Relaxed structures: Fm-3m NiO(100) on C2/m Ga2O3(100)

1 cell of NiO(100) on 1 of Ga2O3(100), with [011] along [010]; the film is strained by +3.5% and −0.9% in the plane and −0.5% along its normal. The learned potential PET-MAD placed the film on the substrate, for up to three pairs of terminations. DFT then relaxed up to 6 Å on each side of the interface, with the rest of the substrate held and the rest of the film rigid, and the same atoms of each slab alone.

The interface (16 Ga, 18 Ni and 42 O atoms), relaxed in r2SCAN+rVV10:
76
Lattice="3.0397 0 0 0 5.807 0 0 0 53.76" pbc="T T F"
O 1.518 1.219 6.592
O 1.52 4.522 6.61
Ga 3.038 5.777 6.869
Ga 1.519 2.866 7.469
O 3.039 2.854 8.531
O 0 5.8 8.759
Ga 1.52 5.769 9.774
Ga 3.038 2.958 10.48
O 1.518 4.153 10.615
O 1.519 1.573 10.684
O 0 2.749 12.503
O 0 0.141 12.591
Ga 1.52 1.353 12.671
Ga 0 4.341 13.479
O 1.52 4.299 14.518
O 1.52 1.485 14.602
Ga 0 1.442 15.64
Ga 1.52 4.431 16.448
O 0 5.643 16.528
O 0 3.035 16.616
O 1.52 4.206 18.445
O 1.52 1.599 18.533
Ga 0 2.811 18.613
Ga 1.52 5.799 19.42
O 0 2.943 20.543
O 0 5.756 20.459
Ga 1.52 2.9 21.582
Ga 0 0.081 22.39
O 1.52 1.293 22.47
O 1.52 4.492 22.558
O 0 5.667 24.393
O 0 3.05 24.478
Ga 1.52 4.259 24.552
Ga 0 1.448 25.379
O 1.52 1.428 26.418
O 1.52 4.376 26.48
Ga 0 4.355 27.509
Ga 1.52 1.445 28.37
O 0.001 2.761 28.448
O 0.001 0.134 28.461
O 1.521 1.449 30.37
Ni 0.001 2.955 30.494
Ni 0.001 5.747 30.501
O 1.521 4.349 30.582
Ni 1.522 1.451 32.545
O 0.002 0.022 32.557
O 0.002 2.88 32.558
Ni 1.522 4.354 32.574
Ni 0.003 0.007 34.619
O 1.522 1.456 34.615
Ni 0.003 2.905 34.619
O 1.522 4.359 34.625
O 0.003 0.01 36.678
Ni 1.523 1.462 36.678
O 0.003 2.914 36.678
Ni 1.523 4.366 36.678
Ni 0.003 0.015 38.743
O 1.523 1.467 38.743
Ni 0.003 2.919 38.743
O 1.523 4.371 38.743
O 0.003 0.021 40.807
Ni 1.523 1.472 40.807
O 0.003 2.924 40.807
Ni 1.523 4.376 40.807
Ni 0.002 0.021 42.9
O 1.522 1.472 42.883
Ni 0.002 2.924 42.901
O 1.522 4.376 42.884
O 0 0.021 44.969
Ni 1.52 1.473 44.989
O 0.001 2.924 44.971
Ni 1.52 4.376 44.989
Ni 0 0.02 47.07
O 1.521 1.472 47.087
Ni 0 2.924 47.07
O 1.521 4.375 47.087

The strained slab of Fm-3m NiO(100) alone (18 Ni and 18 O atoms), relaxed in r2SCAN+rVV10:
36
Lattice="3.0397 0 0 0 5.807 0 0 0 30.24" pbc="T T F"
O 1.522 1.444 6.865
Ni 0.002 2.891 6.881
O 1.522 4.347 6.865
Ni 0.002 5.795 6.881
O 0.002 0.001 8.921
Ni 1.522 1.451 8.906
O 0.002 2.905 8.921
Ni 1.522 4.354 8.906
Ni 0.003 0 10.984
O 1.523 1.452 10.987
Ni 0.003 2.904 10.984
O 1.523 4.355 10.987
O 0.004 0 13.057
Ni 1.524 1.452 13.057
O 0.004 2.903 13.057
Ni 1.524 4.355 13.057
Ni 0.004 0.005 15.121
O 1.524 1.457 15.121
Ni 0.004 2.908 15.121
O 1.524 4.36 15.121
O 0.004 0.01 17.185
Ni 1.524 1.462 17.185
O 0.004 2.913 17.185
Ni 1.524 4.365 17.185
Ni 0.003 0.01 19.278
O 1.524 1.462 19.262
Ni 0.003 2.913 19.279
O 1.523 4.365 19.262
O 0.002 0.01 21.348
O 0.002 2.913 21.349
Ni 1.521 1.462 21.367
Ni 1.521 4.365 21.368
Ni 0.002 0.009 23.448
Ni 0.002 2.913 23.449
O 1.522 1.461 23.465
O 1.522 4.365 23.465
